Relaxed crystal structures

V(AsO4)F (Cm), relaxed in r2SCAN+U+rVV10:
{"group": "Cm", "cell": {"a": 9.831, "b": 5.716, "c": 7.681, "beta": 90.8}, "sites": [["V", "2a", 0, 0, 0], ["V", "2a", 0.0024, 0, 0.5], ["As", "2a", 0.3339, 0, 0.4008], ["As", "2a", 0.663, 0, 0.9006], ["O", "2a", 0.1885, 0, 0.5176], ["O", "2a", 0.3347, 0, 0.1912], ["O", "2a", 0.6688, 0, 0.6912], ["O", "2a", 0.8253, 0, 0.9993], ["O", "4b", 0.0959, 0.2697, 0.0113], ["O", "4b", 0.4211, 0.2273, 0.5017], ["F", "2a", 0.0071, 0, 0.7536], ["F", "2a", 0.0089, 0, 0.2534]]}

V(AsO4)F (C2/c), relaxed in r2SCAN+U+rVV10:
{"group": "C2/c", "cell": {"a": 6.612, "b": 8.222, "c": 7.243, "beta": 115.69}, "sites": [["V", "4b", 0, 0.5, 0], ["As", "4e", 0, 0.1806, 0.25], ["O", "8f", 0.1973, 0.0674, 0.4298], ["O", "8f", 0.1113, 0.3041, 0.1292], ["F", "4e", 0, 0.5829, 0.25]]}

V(AsO4)F (Pnma), relaxed in r2SCAN+U+rVV10:
{"group": "Pnma", "cell": {"a": 7.461, "b": 6.299, "c": 7.476}, "sites": [["V", "4c", 0.1185, 0.25, 0.2582], ["As", "4c", 0.8715, 0.25, 0.8831], ["O", "4c", 0.6762, 0.25, -0.0068], ["O", "4c", 0.0607, 0.25, 0.003], ["O", "8d", 0.8743, 0.0398, 0.7422], ["F", "4c", 0.3694, 0.25, 0.1801]]}

V(AsO4)F (P212121), relaxed in r2SCAN+U+rVV10:
{"group": "P2_12_12_1", "cell": {"a": 9.289, "b": 8.257, "c": 4.879}, "sites": [["V", "4a", 0.3577, 0.1231, 0.153], ["As", "4a", 0.0286, 0.1997, 0.3342], ["O", "4a", 0.4712, 0.1541, 0.4431], ["O", "4a", 0.4224, 0.2989, 0.9458], ["O", "4a", 0.1999, 0.2516, 0.2663], ["O", "4a", 0.4933, 0.9841, 0.9739], ["F", "4a", 0.271, 0.9374, 0.3395]]}

V(AsO4)F (P212121), relaxed in r2SCAN+U+rVV10:
{"group": "P2_12_12_1", "cell": {"a": 8.512, "b": 9.4, "c": 5.026}, "sites": [["V", "4a", 0.3641, 0.0647, 0.2019], ["As", "4a", 0.0715, 0.2303, 0.4215], ["O", "4a", 0.5526, 0.1433, 0.3484], ["F", "4a", 0.4487, 0.2215, 0.8384], ["O", "4a", 0.2562, 0.2377, 0.3092], ["O", "4a", 0.4922, 0.933, 0.994], ["O", "4a", 0.3016, 0.9563, 0.4372]]}

V(AsO4)F (Pmmn), relaxed in r2SCAN+U+rVV10:
{"group": "Pmmn", "origin": 2, "cell": {"a": 8.335, "b": 10.107, "c": 4.41}, "sites": [["V", "4f", 0.4366, 0.25, 0.1063], ["As", "4e", 0.25, 0.5395, -0.0722], ["O", "4e", 0.25, 0.3755, 0.0144], ["O", "8g", 0.5824, 0.3868, 0.9716], ["O", "4f", 0.4399, 0.25, 0.4645], ["F", "4e", 0.25, 0.5342, 0.5413]]}

V(AsO4)F (P2/c), relaxed in r2SCAN+U+rVV10:
{"group": "P2/c", "cell": {"a": 6.232, "b": 3.94, "c": 8.893, "beta": 133.82}, "sites": [["V", "2e", 0, 0.2454, 0.25], ["As", "2f", 0.5, 0.9706, 0.25], ["O", "4g", 0.2215, 0.2162, 0.1858], ["O", "4g", 0.3593, 0.2647, 0.5432], ["F", "2e", 0, 0.7339, 0.25]]}

V(AsO4)F (P2/c), relaxed in r2SCAN+U+rVV10:
{"group": "P2/c", "cell": {"a": 11.934, "b": 4.595, "c": 5.069, "beta": 103.61}, "sites": [["V", "4g", 0.1449, 0.2314, 0.2766], ["As", "4g", 0.6348, 0.7642, 0.2941], ["O", "2e", 0, 0.1202, 0.25], ["O", "2f", 0.5, 0.5926, 0.25], ["F", "4g", 0.1001, 0.4111, 0.9294], ["O", "4g", 0.6028, 0.9191, 0.9668], ["O", "4g", 0.3005, 0.4269, 0.3818], ["O", "4g", 0.7942, 0.9153, 0.3751]]}

V(AsO4)F (Pna21), relaxed in r2SCAN+U+rVV10:
{"group": "Pna2_1", "cell": {"a": 12.805, "b": 6.2, "c": 10.779}, "sites": [["V", "4a", 0.3994, 0.4819, 0.004], ["V", "4a", 0.2602, 0.2388, 0.2664], ["As", "4a", 0.5089, 0.3159, 0.2538], ["As", "4a", 0.1971, 0.4815, 0.5134], ["O", "4a", 0.507, 0.452, 0.1173], ["O", "4a", 0.507, 0.4934, 0.3733], ["O", "4a", 0.4039, 0.1521, 0.2651], ["O", "4a", 0.6176, 0.1636, 0.259], ["O", "4a", 0.1145, 0.2741, 0.5374], ["O", "4a", 0.1216, 0.6933, 0.4742], ["O", "4a", 0.2671, 0.5345, 0.6412], ["O", "4a", 0.2821, 0.4285, 0.3981], ["F", "4a", 0.2066, 0.9463, 0.6429], ["F", "4a", 0.2231, 0.0271, 0.3872]]}

V(AsO4)F (P212121), relaxed in r2SCAN+U+rVV10:
{"group": "P2_12_12_1", "cell": {"a": 9.224, "b": 8.364, "c": 4.879}, "sites": [["V", "4a", 0.3594, 0.1183, 0.1444], ["As", "4a", 0.0318, 0.2074, 0.3458], ["O", "4a", 0.4794, 0.1417, 0.452], ["O", "4a", 0.4435, 0.2901, 0.9552], ["O", "4a", 0.2108, 0.2381, 0.2826], ["O", "4a", 0.4919, 0.9735, 0.9902], ["F", "4a", 0.269, 0.9313, 0.3301]]}

V(AsO4)F (C2/c), relaxed in r2SCAN+U+rVV10:
{"group": "C2/c", "cell": {"a": 7.426, "b": 7.145, "c": 7.285, "beta": 118.82}, "sites": [["V", "4c", 0.25, 0.25, 0], ["As", "4e", 0, 0.1322, 0.25], ["O", "8f", 0.1173, 0.2764, 0.1562], ["O", "8f", 0.1778, 0.0102, 0.4537], ["F", "4e", 0, 0.6785, 0.25]]}

V(AsO4)F (P41), relaxed in r2SCAN+U+rVV10:
{"group": "P4_1", "cell": {"a": 5.162, "c": 13.119}, "sites": [["V", "4a", 0.0024, 0.7583, 0], ["As", "4a", 0.7756, 0.2684, 0.1243], ["O", "4a", 0.8092, 1.0394, 0.033], ["O", "4a", 0.7214, 0.5487, 0.0662], ["O", "4a", 0.0403, 0.2807, 0.1965], ["O", "4a", 0.5292, 0.1633, 0.2], ["F", "4a", 0.202, 0.7918, 0.1229]]}

V(AsO4)F (C2/m), relaxed in r2SCAN+U+rVV10:
{"group": "C2/m", "cell": {"a": 9.515, "b": 5.538, "c": 7.626, "beta": 112.49}, "sites": [["V", "4i", 0.1502, 0, 0.1791], ["As", "4i", 0.8317, 0, 0.2375], ["O", "4i", 0.2409, 0, 1.0032], ["O", "4i", 0.0249, 0, 0.3132], ["O", "8j", 0.2803, 0.2485, 0.3205], ["F", "4g", 0, 0.2268, 0]]}
